Relaxed crystal structures

AgCuPtS2 (I4/mmm), relaxed in r2SCAN+rVV10:
{"group": "I4/mmm", "cell": {"a": 4.626, "c": 16.328}, "sites": [["Ag", "4c", 0, 0.5, 0], ["Cu", "4e", 0, 0, 0.1789], ["Pt", "4e", 0, 0, 0.3892], ["S", "8g", 0, 0.5, 0.1513]]}

AgCuPtS2 (P21/c), relaxed in r2SCAN+rVV10:
{"group": "P2_1/c", "cell": {"a": 6.228, "b": 5.401, "c": 6.071, "beta": 117.42}, "sites": [["Pt", "2a", 0, 0, 0], ["Ag", "2b", 0.5, 0, 0], ["Cu", "2d", 0.5, 0, 0.5], ["S", "4e", 0.1581, 0.1535, 0.4021]]}

AgCuPtS2 (Cmc21), relaxed in r2SCAN+rVV10:
{"group": "Cmc2_1", "cell": {"a": 3.48, "b": 11.625, "c": 8.393}, "sites": [["Pt", "4a", 0, 0.8053, 0], ["S", "4a", 0, 0.4327, 0.0612], ["S", "4a", 0, 0.1839, 0.9091], ["Ag", "4a", 0, 0.1375, 0.1947], ["Cu", "4a", 0, 0.4779, 0.3215]]}

AgCuPtS2 (Cmc21), relaxed in r2SCAN+rVV10:
{"group": "Cmc2_1", "cell": {"a": 3.487, "b": 12.615, "c": 8.341}, "sites": [["Pt", "4a", 0, 0.785, 0], ["S", "4a", 0, 0.4054, 0.038], ["S", "4a", 0, 0.1636, 0.9552], ["Cu", "4a", 0, 0.163, 0.2136], ["Ag", "4a", 0, 0.5, 0.2882]]}

AgCuPtS2 (P-4m2), relaxed in r2SCAN+rVV10:
{"group": "P-4m2", "cell": {"a": 3.505, "c": 114.072}, "sites": [["Cu", "1a", 0, 0, 0], ["Cu", "1b", 0.5, 0.5, 0], ["S", "2g", 0, 0.5, 0.0134], ["Cu", "2e", 0, 0, 0.0265], ["S", "2g", 0.5, 0, 0.0381], ["Cu", "2f", 0.5, 0.5, 0.0501], ["S", "2g", 0, 0.5, 0.0621], ["Cu", "2e", 0, 0, 0.0741], ["S", "2g", 0.5, 0, 0.086], ["Cu", "2f", 0.5, 0.5, 0.098], ["S", "2g", 0, 0.5, 0.11], ["Cu", "2e", 0, 0, 0.122], ["S", "2g", 0.5, 0, 0.1339], ["Cu", "2f", 0.5, 0.5, 0.1459], ["S", "2g", 0, 0.5, 0.1578], ["Cu", "2e", 0, 0, 0.1698], ["S", "2g", 0.5, 0, 0.182], ["Pt", "2f", 0.5, 0.5, 0.1954], ["S", "2g", 0.5, 0, 0.2086], ["Pt", "2e", 0, 0, 0.2219], ["S", "2g", 0.5, 0, 0.2353], ["Pt", "2f", 0.5, 0.5, 0.2486], ["S", "2g", 0.5, 0, 0.2619], ["Pt", "2e", 0, 0, 0.2752], ["S", "2g", 0.5, 0, 0.2885], ["Pt", "2f", 0.5, 0.5, 0.3018], ["S", "2g", 0.5, 0, 0.3151], ["Pt", "2e", 0, 0, 0.3284], ["S", "2g", 0.5, 0, 0.3417], ["Pt", "2f", 0.5, 0.5, 0.3551], ["S", "2g", 0.5, 0, 0.3683], ["Pt", "2e", 0, 0, 0.3815], ["S", "2g", 0.5, 0, 0.3952], ["Ag", "2g", 0, 0.5, 0.4058], ["Ag", "2g", 0.5, 0, 0.4188], ["Ag", "2g", 0, 0.5, 0.4311], ["Ag", "2g", 0.5, 0, 0.4437], ["Ag", "2g", 0, 0.5, 0.4562], ["Ag", "2g", 0.5, 0, 0.4687], ["Ag", "2g", 0, 0.5, 0.4813], ["Ag", "2g", 0.5, 0, 0.4937]]}

AgCuPtS2 (P-4m2), relaxed in r2SCAN+rVV10:
{"group": "P-4m2", "cell": {"a": 3.486, "c": 115.822}, "sites": [["Cu", "1a", 0, 0, 0], ["Cu", "1b", 0.5, 0.5, 0], ["S", "2g", 0, 0.5, 0.0136], ["Pt", "2e", 0, 0, 0.0274], ["S", "2g", 0, 0.5, 0.0404], ["Cu", "2f", 0.5, 0.5, 0.0526], ["S", "2g", 0.5, 0, 0.0648], ["Pt", "2e", 0, 0, 0.0779], ["S", "2g", 0.5, 0, 0.091], ["Cu", "2f", 0.5, 0.5, 0.1033], ["S", "2g", 0, 0.5, 0.1156], ["Pt", "2e", 0, 0, 0.1287], ["S", "2g", 0, 0.5, 0.1418], ["Cu", "2f", 0.5, 0.5, 0.1541], ["S", "2g", 0.5, 0, 0.1664], ["Pt", "2e", 0, 0, 0.1795], ["S", "2g", 0.5, 0, 0.1926], ["Cu", "2f", 0.5, 0.5, 0.2049], ["S", "2g", 0, 0.5, 0.2172], ["Pt", "2e", 0, 0, 0.2303], ["S", "2g", 0, 0.5, 0.2434], ["Cu", "2f", 0.5, 0.5, 0.2557], ["S", "2g", 0.5, 0, 0.268], ["Pt", "2e", 0, 0, 0.2811], ["S", "2g", 0.5, 0, 0.2942], ["Cu", "2f", 0.5, 0.5, 0.3065], ["S", "2g", 0, 0.5, 0.3188], ["Pt", "2e", 0, 0, 0.3319], ["S", "2g", 0, 0.5, 0.345], ["Cu", "2f", 0.5, 0.5, 0.3573], ["S", "2g", 0.5, 0, 0.3694], ["Pt", "2e", 0, 0, 0.3825], ["S", "2g", 0.5, 0, 0.396], ["Ag", "2g", 0, 0.5, 0.4068], ["Ag", "2g", 0.5, 0, 0.4195], ["Ag", "2g", 0, 0.5, 0.4317], ["Ag", "2g", 0.5, 0, 0.4442], ["Ag", "2g", 0, 0.5, 0.4566], ["Ag", "2g", 0.5, 0, 0.469], ["Ag", "2g", 0, 0.5, 0.4814], ["Ag", "2g", 0.5, 0, 0.4937]]}

AgCuPtS2 (Pmm2), relaxed in r2SCAN+rVV10:
{"group": "Pmm2", "cell": {"a": 3.502, "b": 3.498, "c": 114.332}, "sites": [["S", "1b", 0, 0.5, 0], ["Cu", "1a", 0, 0, 0.0128], ["S", "1c", 0.5, 0, 0.0247], ["Cu", "1d", 0.5, 0.5, 0.0366], ["S", "1b", 0, 0.5, 0.0486], ["Cu", "1a", 0, 0, 0.0605], ["S", "1c", 0.5, 0, 0.0725], ["Cu", "1d", 0.5, 0.5, 0.0844], ["S", "1b", 0, 0.5, 0.0964], ["Cu", "1a", 0, 0, 0.1083], ["S", "1c", 0.5, 0, 0.1203], ["Cu", "1d", 0.5, 0.5, 0.1323], ["S", "1b", 0, 0.5, 0.1442], ["Cu", "1a", 0, 0, 0.1562], ["S", "1c", 0.5, 0, 0.1684], ["Pt", "1d", 0.5, 0.5, 0.1817], ["S", "1c", 0.5, 0, 0.1949], ["Pt", "1a", 0, 0, 0.2083], ["S", "1c", 0.5, 0, 0.2215], ["Pt", "1d", 0.5, 0.5, 0.2348], ["S", "1c", 0.5, 0, 0.2481], ["Pt", "1a", 0, 0, 0.2614], ["S", "1c", 0.5, 0, 0.2747], ["Pt", "1d", 0.5, 0.5, 0.288], ["S", "1c", 0.5, 0, 0.3013], ["Pt", "1a", 0, 0, 0.3146], ["S", "1c", 0.5, 0, 0.3279], ["Pt", "1d", 0.5, 0.5, 0.3412], ["S", "1c", 0.5, 0, 0.3545], ["Pt", "1a", 0, 0, 0.3678], ["S", "1c", 0.5, 0, 0.3811], ["Pt", "1d", 0.5, 0.5, 0.3944], ["S", "1c", 0.5, 0, 0.4077], ["Pt", "1a", 0, 0, 0.421], ["S", "1c", 0.5, 0, 0.4343], ["Pt", "1d", 0.5, 0.5, 0.4476], ["S", "1c", 0.5, 0, 0.4609], ["Pt", "1a", 0, 0, 0.4741], ["S", "1c", 0.5, 0, 0.4874], ["Pt", "1d", 0.5, 0.5, 0.5007], ["S", "1c", 0.5, 0, 0.514], ["Pt", "1a", 0, 0, 0.5273], ["S", "1c", 0.5, 0, 0.5406], ["Pt", "1d", 0.5, 0.5, 0.5539], ["S", "1c", 0.5, 0, 0.5672], ["Pt", "1a", 0, 0, 0.5805], ["S", "1c", 0.5, 0, 0.5938], ["Cu", "1d", 0.5, 0.5, 0.606], ["S", "1b", 0, 0.5, 0.618], ["Cu", "1a", 0, 0, 0.6299], ["S", "1c", 0.5, 0, 0.6419], ["Cu", "1d", 0.5, 0.5, 0.6535], ["S", "1b", 0, 0.5, 0.6666], ["Cu", "1a", 0, 0, 0.6801], ["Cu", "1d", 0.5, 0.5, 0.6799], ["S", "1c", 0.5, 0, 0.6934], ["Cu", "1d", 0.5, 0.5, 0.7065], ["S", "1b", 0, 0.5, 0.7181], ["Cu", "1a", 0, 0, 0.7301], ["S", "1c", 0.5, 0, 0.742], ["Cu", "1d", 0.5, 0.5, 0.754], ["S", "1b", 0, 0.5, 0.766], ["Cu", "1a", 0, 0, 0.7779], ["S", "1c", 0.5, 0, 0.7907], ["Ag", "1b", 0, 0.5, 0.8006], ["Ag", "1c", 0.5, 0, 0.8138], ["Ag", "1b", 0, 0.5, 0.8262], ["Ag", "1c", 0.5, 0, 0.8388], ["Ag", "1b", 0, 0.5, 0.8514], ["Ag", "1c", 0.5, 0, 0.8639], ["Ag", "1b", 0, 0.5, 0.8766], ["Ag", "1c", 0.5, 0, 0.8891], ["Ag", "1b", 0, 0.5, 0.9017], ["Ag", "1c", 0.5, 0, 0.9142], ["Ag", "1b", 0, 0.5, 0.9269], ["Ag", "1c", 0.5, 0, 0.9393], ["Ag", "1b", 0, 0.5, 0.952], ["Ag", "1c", 0.5, 0, 0.9646], ["Ag", "1b", 0, 0.5, 0.9769], ["Ag", "1c", 0.5, 0, 0.9901]]}

AgCuPtS2 (P21/m), relaxed in r2SCAN+rVV10:
{"group": "P2_1/m", "cell": {"a": 5.644, "b": 3.475, "c": 9.287, "beta": 111.26}, "sites": [["Cu", "2e", 0.8137, 0.75, 0.0896], ["S", "2e", 0.2385, 0.75, 0.1074], ["Pt", "2e", 0.5284, 0.25, 0.2205], ["S", "2e", 0.818, 0.75, 0.3359], ["Ag", "2e", 0.2898, 0.25, 0.4258]]}

AgCuPtS2 (P2), relaxed in r2SCAN+rVV10:
{"group": "P2", "cell": {"a": 5.029, "b": 56.22, "c": 4.925, "beta": 89.93}, "sites": [["S", "2e", 0.2709, 0, 0.2417], ["Cu", "1a", 0, 0.0249, 0], ["Cu", "1d", 0.5, 0.0264, 0.5], ["S", "2e", 0.7531, 0.0497, 0.2474], ["Cu", "1b", 0, 0.0738, 0.5], ["Cu", "1c", 0.5, 0.0736, 0], ["S", "2e", 0.2504, 0.0978, 0.2494], ["Cu", "1a", 0, 0.1219, 0], ["Cu", "1d", 0.5, 0.1219, 0.5], ["S", "2e", 0.7498, 0.1465, 0.2499], ["Pt", "1b", 0, 0.1735, 0.5], ["Pt", "1c", 0.5, 0.1735, 0], ["S", "2e", 0.7501, 0.2003, 0.2501], ["Pt", "1a", 0, 0.2273, 0], ["Pt", "1d", 0.5, 0.2273, 0.5], ["S", "2e", 0.75, 0.2542, 0.25], ["Pt", "1b", 0, 0.2811, 0.5], ["Pt", "1c", 0.5, 0.2811, 0], ["S", "2e", 0.75, 0.308, 0.25], ["Pt", "1a", 0, 0.3349, 0], ["Pt", "1d", 0.5, 0.3349, 0.5], ["S", "2e", 0.75, 0.3619, 0.25], ["Pt", "1b", 0, 0.3888, 0.5], ["Pt", "1c", 0.5, 0.3888, 0], ["S", "2e", 0.75, 0.4157, 0.25], ["Pt", "1a", 0, 0.4426, 0], ["Pt", "1d", 0.5, 0.4426, 0.5], ["S", "2e", 0.75, 0.4695, 0.25], ["Pt", "1b", 0, 0.4964, 0.5], ["Pt", "1c", 0.5, 0.4964, 0], ["S", "2e", 0.75, 0.5234, 0.25], ["Pt", "1a", 0, 0.5501, 0], ["Pt", "1d", 0.5, 0.5501, 0.5], ["S", "2e", 0.7501, 0.5772, 0.2501], ["Cu", "1b", 0, 0.601, 0.5], ["Cu", "1c", 0.5, 0.6009, 0], ["S", "2e", 0.2506, 0.6276, 0.2497], ["Cu", "1a", 0, 0.6549, 0], ["Cu", "1d", 0.5, 0.655, 0.5], ["Cu", "1b", 0, 0.6542, 0.5], ["Cu", "1c", 0.5, 0.6545, 0], ["S", "2e", 0.7508, 0.6817, 0.2501], ["Cu", "1b", 0, 0.7082, 0.5], ["Cu", "1c", 0.5, 0.7081, 0], ["S", "2e", 0.2524, 0.7315, 0.2527], ["Cu", "1a", 0, 0.7548, 0], ["Cu", "1d", 0.5, 0.7563, 0.5], ["S", "2e", 0.771, 0.7812, 0.2586], ["Ag", "2e", 0.3074, 0.802, 0.2352], ["Ag", "2e", 0.8254, 0.828, 0.2566], ["Ag", "2e", 0.3311, 0.8529, 0.2484], ["Ag", "2e", 0.8333, 0.8779, 0.2504], ["Ag", "2e", 0.3332, 0.9034, 0.2497], ["Ag", "2e", 0.831, 0.9284, 0.2513], ["Ag", "2e", 0.3253, 0.9533, 0.2435], ["Ag", "2e", 0.8069, 0.9793, 0.2644]]}

AgCuPtS2 (P21/c), relaxed in r2SCAN+rVV10:
{"group": "P2_1/c", "cell": {"a": 16.373, "b": 5.104, "c": 6.25, "beta": 98.3}, "sites": [["Ag", "2a", 0, 0, 0], ["Ag", "4e", 0.2264, 0.1315, 0.8942], ["Cu", "2c", 0, 0, 0.5], ["Cu", "4e", 0.1425, 0.7413, 0.1099], ["Pt", "2b", 0.5, 0, 0], ["Pt", "4e", 0.3572, 0.5124, 0.944], ["S", "4e", 0.1091, 0.0487, 0.3412], ["S", "4e", 0.2849, 0.7461, 0.6643], ["S", "4e", 0.4281, 0.2486, 0.722]]}

Ag2Pt3S4 (P21/c), relaxed in r2SCAN+rVV10:
{"group": "P2_1/c", "cell": {"a": 11.449, "b": 4.845, "c": 6.268, "beta": 110.88}, "sites": [["Ag", "4e", 0.0656, 0.1667, 0.1897], ["S", "4e", 0.1622, 0.7952, 0.4848], ["Pt", "4e", 0.2755, 0.9836, 0.8327], ["S", "4e", 0.3864, 0.2337, 0.1673], ["Pt", "2d", 0.5, 0, 0.5]]}
